Relaxed structures from a DFT study of Mo(C6H6)2 adsorbed on Ru(0001), with a full layer of H in fcc hollows

They can include metastable forms and reference structures, such as a clean host or a free molecule. Learned potentials proposed many of the starting structures, and made any amorphous part.

A slab (C12H28MoRu64), relaxed in r2SCAN+rVV10 with the first 32 atoms held:
105
Lattice="10.788 0 0 -5.394 9.3427 0 0 0 28" pbc="T T F"
Ru 0 1.557 5
Ru 2.697 1.557 5
Ru 5.394 1.557 5
Ru 8.091 1.557 5
Ru -1.349 3.893 5
Ru 1.349 3.893 5
Ru 4.045 3.893 5
Ru 6.743 3.893 5
Ru -2.697 6.229 5
Ru 0 6.229 5
Ru 2.697 6.229 5
Ru 5.394 6.229 5
Ru -4.045 8.564 5
Ru -1.349 8.564 5
Ru 1.349 8.564 5
Ru 4.045 8.564 5
Ru 1.349 0.779 7.126
Ru 4.045 0.779 7.126
Ru 6.743 0.779 7.126
Ru 9.44 0.779 7.126
Ru 0 3.114 7.126
Ru 2.697 3.114 7.126
Ru 5.394 3.114 7.126
Ru 8.091 3.114 7.126
Ru -1.349 5.45 7.126
Ru 1.349 5.45 7.126
Ru 4.045 5.45 7.126
Ru 6.743 5.45 7.126
Ru -2.697 7.786 7.126
Ru 0 7.786 7.126
Ru 2.697 7.786 7.126
Ru 5.394 7.786 7.126
Ru 0.005 1.555 9.233
Ru 2.701 1.555 9.234
Ru 5.398 1.555 9.23
Ru 8.096 1.555 9.231
Ru -1.343 3.891 9.232
Ru 1.354 3.891 9.232
Ru 4.05 3.891 9.231
Ru 6.747 3.891 9.232
Ru -2.692 6.226 9.234
Ru 0.005 6.226 9.232
Ru 2.702 6.226 9.233
Ru 5.399 6.226 9.233
Ru -4.04 8.562 9.234
Ru -1.344 8.562 9.233
Ru 1.353 8.562 9.229
Ru 4.051 8.562 9.231
Ru 1.356 0.774 11.339
Ru 4.053 0.773 11.338
Ru 6.75 0.771 11.332
Ru 9.45 0.774 11.336
Ru 0.009 3.111 11.338
Ru 2.704 3.111 11.338
Ru 5.399 3.113 11.333
Ru 8.102 3.113 11.333
Ru -1.34 5.445 11.338
Ru 1.357 5.444 11.337
Ru 4.054 5.444 11.338
Ru 6.751 5.445 11.339
Ru -2.689 7.782 11.339
Ru 0.007 7.782 11.336
Ru 2.706 7.781 11.334
Ru 5.402 7.782 11.339
H 6.754 2.327 12.346
H 5.404 0 12.373
H 8.096 0.007 12.363
H -1.332 2.327 12.37
H 1.36 2.332 12.376
H 4.054 2.329 12.372
H -2.686 4.665 12.377
H 0.012 4.665 12.378
H 2.707 4.666 12.378
H 5.405 4.662 12.377
H -4.035 7.001 12.377
H -1.333 7.002 12.377
H 1.363 6.999 12.365
H 4.057 6.999 12.373
H -5.387 9.336 12.38
H -2.684 9.338 12.378
H 5.587 2.344 14.311
H 8.065 2.591 14.263
H 0.603 8.129 14.332
H 3.081 8.361 14.352
C 6.137 2.424 15.241
C 7.546 2.564 15.214
C 1.129 8.186 15.278
C 2.538 8.319 15.289
C 8.276 2.637 16.425
H -1.433 2.724 16.398
Mo 7.043 0.722 16.471
H 4.38 2.227 16.497
C 5.455 2.355 16.48
H -0.671 8.076 16.483
C 0.408 8.157 16.497
C 3.231 8.427 16.519
H 4.307 8.551 16.522
C 6.183 2.43 17.695
C 7.595 2.57 17.667
C 1.1 8.261 17.731
C 2.513 8.396 17.742
H 5.665 2.358 18.643
H 8.153 2.607 18.595
H 0.55 8.257 18.664
H 3.039 8.496 18.683

A slab (C12H28MoRu64, net moment 0.5 μB), relaxed in r2SCAN+rVV10 with the first 32 atoms held:
105
Lattice="10.788 0 0 -5.394 9.3427 0 0 0 28" pbc="T T F"
Ru 0 1.557 5
Ru 2.697 1.557 5
Ru 5.394 1.557 5
Ru 8.091 1.557 5
Ru -1.349 3.893 5
Ru 1.349 3.893 5
Ru 4.045 3.893 5
Ru 6.743 3.893 5
Ru -2.697 6.229 5
Ru 0 6.229 5
Ru 2.697 6.229 5
Ru 5.394 6.229 5
Ru -4.045 8.564 5
Ru -1.349 8.564 5
Ru 1.349 8.564 5
Ru 4.045 8.564 5
Ru 1.349 0.779 7.126
Ru 4.045 0.779 7.126
Ru 6.743 0.779 7.126
Ru 9.44 0.779 7.126
Ru 0 3.114 7.126
Ru 2.697 3.114 7.126
Ru 5.394 3.114 7.126
Ru 8.091 3.114 7.126
Ru -1.349 5.45 7.126
Ru 1.349 5.45 7.126
Ru 4.045 5.45 7.126
Ru 6.743 5.45 7.126
Ru -2.697 7.786 7.126
Ru 0 7.786 7.126
Ru 2.697 7.786 7.126
Ru 5.394 7.786 7.126
Ru 0.005 1.554 9.232
Ru 2.702 1.554 9.232
Ru 5.399 1.554 9.234
Ru 8.096 1.555 9.235
Ru -1.345 3.891 9.232
Ru 1.353 3.89 9.229
Ru 4.051 3.891 9.231
Ru 6.747 3.89 9.234
Ru -2.693 6.226 9.234
Ru 0.004 6.226 9.231
Ru 2.703 6.226 9.231
Ru 5.399 6.226 9.233
Ru -4.041 8.562 9.232
Ru -1.344 8.562 9.231
Ru 1.353 8.562 9.232
Ru 4.051 8.562 9.231
Ru 1.357 0.77 11.337
Ru 4.054 0.772 11.339
Ru 6.751 0.773 11.339
Ru 9.448 0.772 11.339
Ru 0.006 3.111 11.333
Ru 2.707 3.111 11.333
Ru 5.403 3.11 11.339
Ru 8.099 3.11 11.339
Ru -1.341 5.444 11.338
Ru 1.357 5.442 11.332
Ru 4.055 5.444 11.338
Ru 6.751 5.445 11.339
Ru -2.69 7.783 11.338
Ru 0.005 7.784 11.334
Ru 2.708 7.785 11.333
Ru 5.403 7.783 11.337
H 1.359 7.003 12.346
H -1.336 2.329 12.374
H 1.359 2.326 12.356
H 4.056 2.329 12.373
H 6.753 2.33 12.377
H -2.683 4.667 12.38
H 0.013 4.671 12.372
H 2.707 4.672 12.371
H 5.402 4.667 12.379
H -4.034 7.002 12.376
H -1.34 6.999 12.372
H 4.06 6.999 12.372
H -5.381 9.338 12.379
H -2.687 9.339 12.379
H 0.011 9.333 12.379
H 2.709 9.333 12.38
H 0.126 3.178 14.289
H 2.614 3.171 14.267
H 0.124 6.704 14.309
H 2.613 6.697 14.273
C 0.67 3.149 15.226
C 2.086 3.145 15.214
C 0.674 6.725 15.243
C 2.09 6.721 15.222
C 2.808 3.143 16.432
H 3.89 3.163 16.416
C 2.818 6.709 16.436
H 3.9 6.682 16.414
H -1.111 3.177 16.463
C -0.028 3.151 16.458
Mo 1.395 4.929 16.46
H -1.099 6.698 16.49
C -0.017 6.718 16.479
C 0.692 3.147 17.681
C 2.111 3.143 17.668
C 0.709 6.707 17.698
C 2.129 6.702 17.676
H 0.16 3.171 18.624
H 2.66 3.164 18.6
H 0.183 6.68 18.643
H 2.683 6.672 18.605

A slab (C12H28MoRu64, net moment 0.5 μB), relaxed in rev-vdW-DF2 with the first 32 atoms held:
105
Lattice="10.8452 0 0 -5.4226 9.3922 0 0 0 28.1484" pbc="T T F"
Ru 0 1.565 5.027
Ru 2.711 1.565 5.027
Ru 5.423 1.565 5.027
Ru 8.134 1.565 5.027
Ru -1.356 3.914 5.027
Ru 1.356 3.914 5.027
Ru 4.066 3.914 5.027
Ru 6.779 3.914 5.027
Ru -2.711 6.262 5.027
Ru 0 6.262 5.027
Ru 2.711 6.262 5.027
Ru 5.423 6.262 5.027
Ru -4.066 8.609 5.027
Ru -1.356 8.609 5.027
Ru 1.356 8.609 5.027
Ru 4.066 8.609 5.027
Ru 1.356 0.783 7.164
Ru 4.066 0.783 7.164
Ru 6.779 0.783 7.164
Ru 9.49 0.783 7.164
Ru 0 3.131 7.164
Ru 2.711 3.131 7.164
Ru 5.423 3.131 7.164
Ru 8.134 3.131 7.164
Ru -1.356 5.479 7.164
Ru 1.356 5.479 7.164
Ru 4.066 5.479 7.164
Ru 6.779 5.479 7.164
Ru -2.711 7.827 7.164
Ru 0 7.827 7.164
Ru 2.711 7.827 7.164
Ru 5.423 7.827 7.164
Ru 0.005 1.562 9.281
Ru 2.717 1.562 9.281
Ru 5.428 1.562 9.282
Ru 8.139 1.563 9.283
Ru -1.352 3.911 9.28
Ru 1.361 3.91 9.277
Ru 4.073 3.911 9.28
Ru 6.783 3.911 9.282
Ru -2.707 6.259 9.282
Ru 0.004 6.259 9.279
Ru 2.717 6.259 9.279
Ru 5.428 6.259 9.281
Ru -4.062 8.607 9.281
Ru -1.351 8.607 9.28
Ru 1.36 8.608 9.281
Ru 4.072 8.607 9.28
Ru 1.363 0.775 11.395
Ru 4.074 0.777 11.398
Ru 6.786 0.778 11.398
Ru 9.497 0.777 11.397
Ru 0.006 3.127 11.392
Ru 2.72 3.127 11.392
Ru 5.43 3.127 11.398
Ru 8.141 3.127 11.398
Ru -1.349 5.474 11.397
Ru 1.363 5.472 11.39
Ru 4.075 5.474 11.397
Ru 6.785 5.475 11.398
Ru -2.705 7.824 11.397
Ru 0.004 7.825 11.393
Ru 2.721 7.825 11.393
Ru 5.43 7.824 11.396
H -1.344 2.342 12.442
H 1.365 2.34 12.427
H 4.075 2.342 12.442
H 6.788 2.343 12.444
H -2.698 4.692 12.446
H 0.013 4.695 12.44
H 2.719 4.696 12.439
H 5.429 4.691 12.446
H -4.057 7.04 12.443
H -1.347 7.037 12.441
H 1.366 7.039 12.419
H 4.078 7.036 12.441
H -5.411 9.388 12.446
H -2.703 9.388 12.446
H 0.01 9.383 12.446
H 2.722 9.384 12.446
H 0.126 3.238 14.394
H 2.628 3.241 14.383
H 0.138 6.768 14.411
H 2.641 6.769 14.418
C 0.671 3.209 15.341
C 2.091 3.211 15.335
C 0.676 6.784 15.361
C 2.097 6.786 15.365
H -1.127 3.225 16.573
C -0.037 3.204 16.574
C 2.81 3.207 16.561
H 3.9 3.23 16.551
Mo 1.385 4.988 16.588
H -1.13 6.746 16.58
C -0.04 6.77 16.589
C 2.806 6.773 16.597
H 3.896 6.751 16.595
C 0.68 3.2 17.804
C 2.104 3.201 17.798
C 0.667 6.757 17.824
C 2.091 6.758 17.828
H 2.653 3.219 18.74
H 0.139 3.216 18.751
H 0.119 6.725 18.767
H 2.634 6.728 18.775

A slab (C12H28MoRu64, net moment 0.5 μB), relaxed in vdW-DF2 with the first 32 atoms held:
105
Lattice="11.1785 0 0 -5.5893 9.6809 0 0 0 29.0136" pbc="T T F"
Ru 0 1.613 5.181
Ru 2.795 1.613 5.181
Ru 5.589 1.613 5.181
Ru 8.384 1.613 5.181
Ru -1.398 4.034 5.181
Ru 1.398 4.034 5.181
Ru 4.191 4.034 5.181
Ru 6.987 4.034 5.181
Ru -2.795 6.455 5.181
Ru 0 6.455 5.181
Ru 2.795 6.455 5.181
Ru 5.589 6.455 5.181
Ru -4.191 8.874 5.181
Ru -1.398 8.874 5.181
Ru 1.398 8.874 5.181
Ru 4.191 8.874 5.181
Ru 1.398 0.807 7.384
Ru 4.191 0.807 7.384
Ru 6.987 0.807 7.384
Ru 9.782 0.807 7.384
Ru 0 3.227 7.384
Ru 2.795 3.227 7.384
Ru 5.589 3.227 7.384
Ru 8.384 3.227 7.384
Ru -1.398 5.647 7.384
Ru 1.398 5.647 7.384
Ru 4.191 5.647 7.384
Ru 6.987 5.647 7.384
Ru -2.795 8.068 7.384
Ru 0 8.068 7.384
Ru 2.795 8.068 7.384
Ru 5.589 8.068 7.384
Ru 0.005 1.61 9.566
Ru 2.8 1.61 9.566
Ru 5.595 1.611 9.568
Ru 8.389 1.611 9.568
Ru -1.393 4.031 9.565
Ru 1.403 4.03 9.562
Ru 4.199 4.031 9.565
Ru 6.992 4.031 9.568
Ru -2.79 6.451 9.567
Ru 0.004 6.451 9.563
Ru 2.801 6.451 9.564
Ru 5.595 6.451 9.567
Ru -4.186 8.871 9.567
Ru -1.393 8.872 9.565
Ru 1.403 8.873 9.565
Ru 4.198 8.872 9.565
Ru 1.405 0.8 11.747
Ru 4.199 0.802 11.749
Ru 6.994 0.803 11.749
Ru 9.789 0.802 11.749
Ru 0.005 3.224 11.742
Ru 2.803 3.224 11.741
Ru 5.596 3.224 11.749
Ru 8.391 3.224 11.749
Ru -1.391 5.644 11.747
Ru 1.405 5.641 11.738
Ru 4.201 5.644 11.748
Ru 6.994 5.644 11.749
Ru -2.788 8.065 11.748
Ru 0.004 8.067 11.742
Ru 2.805 8.067 11.742
Ru 5.596 8.065 11.748
H 1.406 7.257 12.748
H -1.386 2.418 12.774
H 1.405 2.417 12.76
H 4.196 2.417 12.773
H 6.994 2.417 12.774
H -2.785 4.839 12.776
H 0.008 4.841 12.768
H 2.801 4.841 12.766
H 5.593 4.838 12.777
H -4.184 7.258 12.773
H -1.389 7.256 12.773
H 4.197 7.255 12.774
H -5.58 9.679 12.776
H -2.788 9.679 12.776
H 0.007 9.674 12.776
H 2.802 9.675 12.777
H 0.22 7.209 14.841
H 0.254 3.5 14.856
H 2.753 3.573 14.874
H 2.717 7.28 14.944
C 0.786 3.494 15.797
C 2.209 3.536 15.808
C 0.719 7.232 15.8
C 2.141 7.272 15.859
H -1.017 3.439 17.012
C 0.064 3.461 17.025
C 2.913 3.546 17.046
H 3.993 3.588 17.05
H -1.125 7.161 16.951
C -0.045 7.203 17.001
Mo 1.433 5.373 17.064
C 2.801 7.285 17.121
H 3.882 7.306 17.163
C 0.766 3.471 18.266
C 2.192 3.514 18.276
C 0.614 7.215 18.266
C 2.039 7.256 18.326
H 0.219 3.456 19.198
H 2.725 3.53 19.218
H 0.035 7.184 19.179
H 2.539 7.256 19.284
